Relaxed structures from a DFT study of gaseous Al(NMe2); name: (dimethylamido)aluminium

They can include metastable forms and fragments. An ion may have rearranged or come apart. Learned potentials proposed many of the starting structures.

The neutral form of Al(NMe2) (1 Al, 2 C, 6 H and 1 N atoms, singlet), relaxed in ωB97X-D3(BJ):
10
pbc="F F F"
Al -1.367 -0.65 1.851
C 1.068 0.169 0.576
N -0.338 -0.161 0.458
C -0.828 -0.054 -0.902
H 1.695 -0.501 -0.029
H 1.274 1.199 0.253
H 1.397 0.078 1.618
H -1.893 -0.31 -0.947
H -0.295 -0.734 -1.581
H -0.716 0.965 -1.297

The cation of Al(NMe2) (1 Al, 2 C, 6 H and 1 N atoms, charge +1, doublet), relaxed in ωB97X-D3(BJ):
10
pbc="F F F"
Al -1.472 -0.747 2.004
C 1.09 0.184 0.571
N -0.299 -0.152 0.408
C -0.829 -0.052 -0.925
H 1.705 -0.412 -0.115
H 1.244 1.238 0.306
H 1.415 0.019 1.599
H -1.898 -0.273 -0.94
H -0.303 -0.757 -1.582
H -0.652 0.953 -1.326
